Relaxed surfaces of LuVO3 (Pnma)

Miller indices refer to the conventional cell with roughly a = 5.7 Å, b = 7.6 Å, c = 5.2 Å. A slab's termination, or an adsorbate's site, needn't be the most stable one. Unless it was free, the lattice is the bulk crystal's, which may come from another functional.

A (100) slab with H2O added as an adsorbate (2 H, 16 Lu, 49 O and 16 V atoms, net moment 32 μB), relaxed in r2SCAN+U with the first 24 atoms held:
83
Lattice="5.1952 7.4791 0 -5.1952 7.4791 0 0 0 25.7913" pbc="T T F"
O 1.776 3.912 6.581
O -3.419 7.307 6.58
O 1.776 7.306 6.58
O 1.776 11.391 6.581
O -0.588 5.609 7.076
O -0.587 13.088 7.076
Lu -2.688 9.349 7.213
Lu 2.507 9.348 7.213
V 0.112 3.857 7.453
V -5.082 7.362 7.452
V 0.113 7.361 7.453
V 0.113 11.336 7.453
O 0.486 1.869 7.677
Lu -2.618 5.609 7.734
Lu 2.578 5.61 7.734
O 0.487 9.348 7.678
O -1.569 3.278 8.504
O -1.569 7.939 8.503
O 3.626 7.94 8.504
O -1.569 10.757 8.504
O 0.933 4.197 9.223
O -4.261 7.019 9.222
O 0.934 7.019 9.222
O 0.934 11.677 9.222
Lu -0.192 1.865 9.815
Lu -0.2 9.353 9.814
O -1.98 5.609 9.911
O 3.219 5.607 9.911
V 2.563 3.756 10.226
V -2.633 7.465 10.222
V 2.565 7.455 10.227
V 2.564 11.235 10.22
O 1.905 9.344 10.466
O -3.281 9.351 10.475
Lu 0.067 5.617 10.682
Lu 0.062 13.082 10.694
O -1.06 3.271 11.299
O -1.057 7.944 11.307
O 4.139 7.937 11.309
O -1.053 10.76 11.318
O 1.538 4.211 11.98
O -3.658 7.024 11.975
O 1.56 7.015 12.006
O 1.544 11.665 11.986
Lu 2.642 9.335 12.592
Lu -2.506 9.353 12.62
O -0.704 5.608 12.782
O -0.684 13.094 12.826
V -0.053 3.728 13.043
V -0.053 7.486 13.07
V 5.167 7.497 13.066
V -0.024 11.202 13.094
O 0.629 1.875 13.332
Lu -2.801 5.619 13.449
O 0.61 9.346 13.405
Lu 2.414 5.553 13.499
O -1.645 3.225 14.068
O 3.547 7.931 14.092
O -1.642 7.979 14.125
O -1.683 10.832 14.076
O 1.014 6.955 14.743
O 1.019 4.145 14.805
O -4.202 7.034 14.801
O 1.049 11.719 14.792
Lu 0.077 1.993 15.488
O -1.989 5.563 15.456
Lu -0.125 9.266 15.591
V 2.598 7.609 15.715
V -2.495 3.631 15.829
O 3.055 5.673 15.787
V -2.447 11.13 15.887
V -2.549 7.447 15.955
Lu -0.072 5.568 16.129
O 1.957 9.336 16.187
O -3.118 9.359 16.224
Lu 0.019 13.078 16.175
O -0.837 3.547 16.741
O -0.794 11.022 16.723
O -0.782 7.56 16.759
O 4.348 7.862 16.796
O -3.607 6.347 17.457
H 4.227 8.188 17.692
H -3.471 6.625 18.364

A (100) slab with H2O added as an adsorbate (2 H, 16 Lu, 49 O and 16 V atoms, net moment 32 μB), relaxed in r2SCAN+U with the first 24 atoms held:
83
Lattice="5.1952 7.4791 0 -5.1952 7.4791 0 0 0 25.7913" pbc="T T F"
O 1.776 3.912 6.581
O -3.419 7.307 6.58
O 1.776 7.306 6.58
O 1.776 11.391 6.581
O -0.588 5.609 7.076
O -0.587 13.088 7.076
Lu -2.688 9.349 7.213
Lu 2.507 9.348 7.213
V 0.112 3.857 7.453
V -5.082 7.362 7.452
V 0.113 7.361 7.453
V 0.113 11.336 7.453
O 0.486 1.869 7.677
Lu -2.618 5.609 7.734
Lu 2.578 5.61 7.734
O 0.487 9.348 7.678
O -1.569 3.278 8.504
O -1.569 7.939 8.503
O 3.626 7.94 8.504
O -1.569 10.757 8.504
O 0.933 4.197 9.223
O -4.261 7.019 9.222
O 0.934 7.019 9.222
O 0.934 11.677 9.222
Lu -0.192 1.867 9.815
Lu -0.2 9.351 9.814
O -1.98 5.61 9.912
O 3.218 5.607 9.911
V 2.563 3.757 10.227
V -2.634 7.465 10.222
V 2.565 7.456 10.227
V 2.564 11.234 10.221
O 1.905 9.344 10.467
O -3.282 9.351 10.474
Lu 0.067 5.615 10.683
Lu 0.064 13.084 10.69
O -1.058 3.274 11.299
O -1.056 7.942 11.31
O 4.137 7.938 11.308
O -1.054 10.757 11.315
O 1.541 4.215 11.984
O -3.66 7.029 11.976
O 1.556 7.019 12.009
O 1.544 11.665 11.984
Lu -2.513 9.348 12.617
Lu 2.641 9.33 12.598
O -0.705 5.609 12.788
O -0.68 13.089 12.815
V -0.049 3.732 13.042
V -0.054 7.486 13.071
V 5.154 7.497 13.071
V -0.027 11.198 13.086
O 0.625 1.876 13.333
Lu -2.807 5.625 13.445
O 0.604 9.343 13.403
Lu 2.431 5.571 13.499
O -1.643 3.223 14.068
O 3.538 7.92 14.089
O -1.648 7.973 14.127
O -1.685 10.818 14.073
O 1.012 4.16 14.808
O -4.217 7.039 14.808
O 1.005 6.981 14.777
O 1.04 11.721 14.78
Lu 0.057 1.98 15.479
O -2.013 5.562 15.46
Lu -0.167 9.266 15.581
O 3.08 5.666 15.72
V 2.555 7.619 15.749
V -2.511 3.627 15.814
V -2.468 11.131 15.876
V -2.572 7.448 15.96
Lu -0.095 5.563 16.135
O 1.919 9.345 16.172
O -3.139 9.358 16.217
Lu 0.007 13.062 16.166
O -0.854 3.538 16.737
O -0.815 11.021 16.722
O -0.809 7.556 16.769
O 4.294 7.853 16.792
O -3.648 6.381 17.459
H 4.228 8.141 17.708
H -3.384 6.533 18.365

A (100) slab (16 Lu, 48 O and 16 V atoms, net moment 32 μB), relaxed in r2SCAN+U with the first 24 atoms held:
80
Lattice="5.1952 7.4791 0 -5.1952 7.4791 0 0 0 25.7913" pbc="T T F"
O 1.776 3.912 6.581
O -3.419 7.307 6.58
O 1.776 7.306 6.58
O 1.776 11.391 6.581
O -0.588 5.609 7.076
O -0.587 13.088 7.076
Lu -2.688 9.349 7.213
Lu 2.507 9.348 7.213
V 0.112 3.857 7.453
V -5.082 7.362 7.452
V 0.113 7.361 7.453
V 0.113 11.336 7.453
O 0.486 1.869 7.677
Lu -2.618 5.609 7.734
Lu 2.578 5.61 7.734
O 0.487 9.348 7.678
O -1.569 3.278 8.504
O -1.569 7.939 8.503
O 3.626 7.94 8.504
O -1.569 10.757 8.504
O 0.933 4.197 9.223
O -4.261 7.019 9.222
O 0.934 7.019 9.222
O 0.934 11.677 9.222
Lu -0.196 1.869 9.813
Lu -0.196 9.348 9.813
O -1.978 5.609 9.912
O 3.218 5.609 9.912
V 2.563 3.758 10.222
V -2.632 7.46 10.222
V 2.563 7.459 10.222
V 2.564 11.237 10.222
O -3.286 9.348 10.469
O 1.909 9.348 10.469
Lu 0.064 5.609 10.693
Lu 0.065 13.088 10.693
O -1.054 3.277 11.307
O -1.054 7.94 11.307
O 4.141 7.94 11.307
O -1.054 10.757 11.307
O 1.543 4.201 11.985
O -3.653 7.017 11.984
O 1.543 7.018 11.985
O 1.543 11.68 11.984
Lu -2.533 9.349 12.598
Lu 2.662 9.348 12.598
O -0.687 5.609 12.823
O -0.688 13.088 12.824
V -0.034 3.72 13.068
V -0.034 7.497 13.068
V 5.161 7.497 13.068
V -0.034 11.2 13.069
O 0.621 1.869 13.38
O 0.62 9.349 13.38
Lu -2.793 5.609 13.477
Lu 2.401 5.609 13.479
O -1.665 3.282 14.067
O -1.665 7.936 14.067
O 3.531 7.939 14.07
O -1.664 10.758 14.069
O 1.029 4.2 14.786
O -4.166 7.018 14.788
O 1.03 7.019 14.788
O 1.029 11.679 14.788
Lu -0.019 1.868 15.557
O -2.11 5.609 15.613
O 3.083 5.609 15.615
Lu -0.018 9.348 15.557
V -2.484 3.623 15.837
V -2.484 7.596 15.837
V 2.711 7.596 15.839
V -2.485 11.1 15.839
Lu -0.09 5.608 16.077
Lu -0.091 13.088 16.078
O -3.185 9.347 16.216
O 2.012 9.349 16.216
O -0.819 3.566 16.709
O -0.82 7.651 16.709
O 4.375 7.651 16.711
O -0.821 11.046 16.711

A (100) slab with NH3 added as an adsorbate (3 H, 16 Lu, 1 N, 48 O and 16 V atoms, net moment 32 μB), relaxed in r2SCAN+U with the first 24 atoms held:
84
Lattice="5.1952 7.4791 0 -5.1952 7.4791 0 0 0 25.7913" pbc="T T F"
O 1.776 3.912 6.581
O -3.419 7.307 6.58
O 1.776 7.306 6.58
O 1.776 11.391 6.581
O -0.588 5.609 7.076
O -0.587 13.088 7.076
Lu -2.688 9.349 7.213
Lu 2.507 9.348 7.213
V 0.112 3.857 7.453
V -5.082 7.362 7.452
V 0.113 7.361 7.453
V 0.113 11.336 7.453
O 0.486 1.869 7.677
Lu -2.618 5.609 7.734
Lu 2.578 5.61 7.734
O 0.487 9.348 7.678
O -1.569 3.278 8.504
O -1.569 7.939 8.503
O 3.626 7.94 8.504
O -1.569 10.757 8.504
O 0.933 4.197 9.223
O -4.261 7.019 9.222
O 0.934 7.019 9.222
O 0.934 11.677 9.222
Lu -0.196 1.868 9.813
Lu -0.196 9.349 9.813
O -1.978 5.609 9.911
O 3.22 5.609 9.911
V 2.564 3.76 10.224
V -2.631 7.461 10.222
V 2.564 7.458 10.224
V 2.564 11.236 10.222
O -3.285 9.349 10.469
O 1.91 9.347 10.469
Lu 0.066 5.609 10.692
Lu 0.065 13.088 10.695
O -1.054 3.278 11.306
O -1.054 7.939 11.305
O 4.141 7.939 11.307
O -1.054 10.758 11.307
O 1.546 4.205 11.989
O -3.652 7.019 11.982
O 1.546 7.013 11.989
O 1.543 11.678 11.982
Lu 2.664 9.343 12.599
Lu -2.532 9.354 12.598
O -0.694 5.609 12.822
O -0.687 13.088 12.825
V -0.032 3.722 13.064
V -0.033 7.496 13.064
V 5.16 7.499 13.071
V -0.035 11.197 13.071
O 0.62 1.87 13.374
O 0.62 9.347 13.374
Lu -2.799 5.609 13.467
Lu 2.409 5.609 13.503
O -1.654 3.263 14.078
O 3.525 7.924 14.067
O -1.655 7.953 14.077
O -1.67 10.772 14.067
O 1.019 4.192 14.786
O -4.168 7.02 14.782
O 1.019 7.026 14.786
O 1.028 11.675 14.783
Lu -0.03 1.904 15.552
O -2.11 5.609 15.59
Lu -0.03 9.315 15.551
O 3.058 5.608 15.671
V -2.503 3.626 15.833
V -2.502 7.592 15.832
V -2.478 11.095 15.85
V 2.718 7.602 15.85
Lu -0.093 5.609 16.061
Lu -0.065 13.087 16.089
O -3.199 9.344 16.224
O 1.996 9.353 16.224
O -0.84 3.586 16.736
O -0.84 7.633 16.735
O 4.365 7.698 16.721
O -0.831 11 16.721
N 0.854 13.099 18.328
H -3.353 5.624 18.558
H 0.44 13.925 18.75
H 0.445 12.277 18.764

A (100) slab with NH3 added as an adsorbate (3 H, 16 Lu, 1 N, 48 O and 16 V atoms, net moment 32 μB), relaxed in r2SCAN+U with the first 24 atoms held:
84
Lattice="5.1952 7.4791 0 -5.1952 7.4791 0 0 0 25.7913" pbc="T T F"
O 1.776 3.912 6.581
O -3.419 7.307 6.58
O 1.776 7.306 6.58
O 1.776 11.391 6.581
O -0.588 5.609 7.076
O -0.587 13.088 7.076
Lu -2.688 9.349 7.213
Lu 2.507 9.348 7.213
V 0.112 3.857 7.453
V -5.082 7.362 7.452
V 0.113 7.361 7.453
V 0.113 11.336 7.453
O 0.486 1.869 7.677
Lu -2.618 5.609 7.734
Lu 2.578 5.61 7.734
O 0.487 9.348 7.678
O -1.569 3.278 8.504
O -1.569 7.939 8.503
O 3.626 7.94 8.504
O -1.569 10.757 8.504
O 0.933 4.197 9.223
O -4.261 7.019 9.222
O 0.934 7.019 9.222
O 0.934 11.677 9.222
Lu -0.196 1.863 9.815
Lu -0.194 9.35 9.812
O -1.98 5.607 9.909
O 3.221 5.61 9.91
V 2.563 3.76 10.217
V -2.63 7.46 10.222
V 2.566 7.457 10.235
V 2.561 11.233 10.219
O -3.284 9.348 10.465
O 1.909 9.343 10.479
Lu 0.066 5.613 10.682
Lu 0.063 13.084 10.698
O -1.066 3.27 11.302
O -1.05 7.941 11.296
O 4.143 7.94 11.326
O -1.052 10.765 11.301
O 1.533 4.204 11.971
O -3.65 7.009 11.985
O 1.563 6.999 12.003
O 1.545 11.66 11.986
Lu -2.531 9.368 12.595
Lu 2.669 9.362 12.612
O -0.702 5.607 12.793
O -0.688 13.096 12.836
V -0.061 3.729 13.046
V -0.002 0.009 13.082
V -0.04 7.492 13.053
V -0.038 11.193 13.073
O 0.626 1.875 13.354
O 0.615 9.345 13.372
Lu 2.398 5.544 13.497
Lu -2.795 5.583 13.477
O -1.714 10.849 14.031
O -1.63 3.245 14.118
O -1.656 7.975 14.062
O 3.582 7.955 14.132
O 1.038 7.004 14.747
O 0.996 4.18 14.786
O -4.183 6.978 14.814
O 1.041 11.642 14.775
Lu -0.053 2.057 15.502
O -2.043 5.634 15.521
Lu 0.036 9.274 15.569
V 2.704 7.57 15.74
O 3.037 5.638 15.82
V -2.507 7.598 15.816
V -2.476 11.095 15.846
V -2.557 3.726 16.01
Lu -0.076 5.614 16.101
O -3.215 9.359 16.179
Lu 0.034 12.955 16.159
O 2.06 9.291 16.258
O -0.823 7.635 16.717
O -0.846 10.922 16.673
O -0.793 3.638 16.784
O 4.504 7.769 16.847
N 1.579 12.166 17.618
H 4.338 8.077 17.744
H -2.912 5.19 18.148
H 1.163 11.507 18.27

A (100) slab (16 Lu, 48 O and 16 V atoms, net moment 32 μB), relaxed in r2SCAN+U with the first 24 atoms held:
80
Lattice="5.1952 7.4791 0 -5.1952 7.4791 0 0 0 25.7913" pbc="T T F"
O 1.776 3.912 6.581
O -3.419 7.307 6.58
O 1.776 7.306 6.58
O 1.776 11.391 6.581
O -0.588 5.609 7.076
O -0.587 13.088 7.076
Lu -2.688 9.349 7.213
Lu 2.507 9.348 7.213
V 0.112 3.857 7.453
V -5.082 7.362 7.452
V 0.113 7.361 7.453
V 0.113 11.336 7.453
O 0.486 1.869 7.677
Lu -2.618 5.609 7.734
Lu 2.578 5.61 7.734
O 0.487 9.348 7.678
O -1.569 3.278 8.504
O -1.569 7.939 8.503
O 3.626 7.94 8.504
O -1.569 10.757 8.504
O 0.933 4.197 9.223
O -4.261 7.019 9.222
O 0.934 7.019 9.222
O 0.934 11.677 9.222
Lu -0.197 1.871 9.812
Lu -0.197 9.348 9.814
O -1.976 5.609 9.912
O 3.217 5.608 9.912
V 2.563 3.757 10.222
V -2.632 7.461 10.222
V 2.562 7.458 10.224
V 2.565 11.24 10.221
O -3.288 9.348 10.468
O 1.909 9.35 10.469
Lu 0.066 5.609 10.699
Lu 0.064 13.084 10.691
O -1.058 3.277 11.312
O -1.056 7.941 11.305
O 4.14 7.945 11.306
O -1.054 10.758 11.305
O 1.539 4.187 11.989
O -3.657 7.017 11.98
O 1.538 7.01 11.986
O 1.551 11.673 11.988
Lu -2.544 9.36 12.601
Lu 2.658 9.362 12.588
O -0.692 5.606 12.825
O -0.686 13.085 12.811
V -0.042 3.719 13.081
V -0.047 7.502 13.072
V 5.171 7.502 13.061
V -0.035 11.203 13.071
O 0.609 1.869 13.4
O 0.622 9.35 13.38
Lu -2.798 5.615 13.483
Lu 2.4 5.595 13.478
O 3.512 7.882 14.04
O -1.661 3.264 14.094
O -1.678 7.939 14.053
O -1.668 10.767 14.063
O 1.024 4.202 14.803
O -4.164 7.017 14.776
O 1.014 7.032 14.793
O 1.034 11.688 14.791
Lu -0.018 1.927 15.61
O -2.101 5.633 15.607
O 3.113 5.599 15.605
Lu 0.025 9.355 15.569
V 2.743 7.597 15.741
V -2.48 7.619 15.832
V -2.456 11.11 15.844
V -2.488 3.649 15.861
Lu -0.089 5.625 16.093
Lu -0.072 13.109 16.093
O -3.179 9.364 16.228
O 2.059 9.369 16.197
O -0.822 7.673 16.712
O 4.391 7.68 16.697
O -0.799 11.046 16.718
O -0.821 3.615 16.752
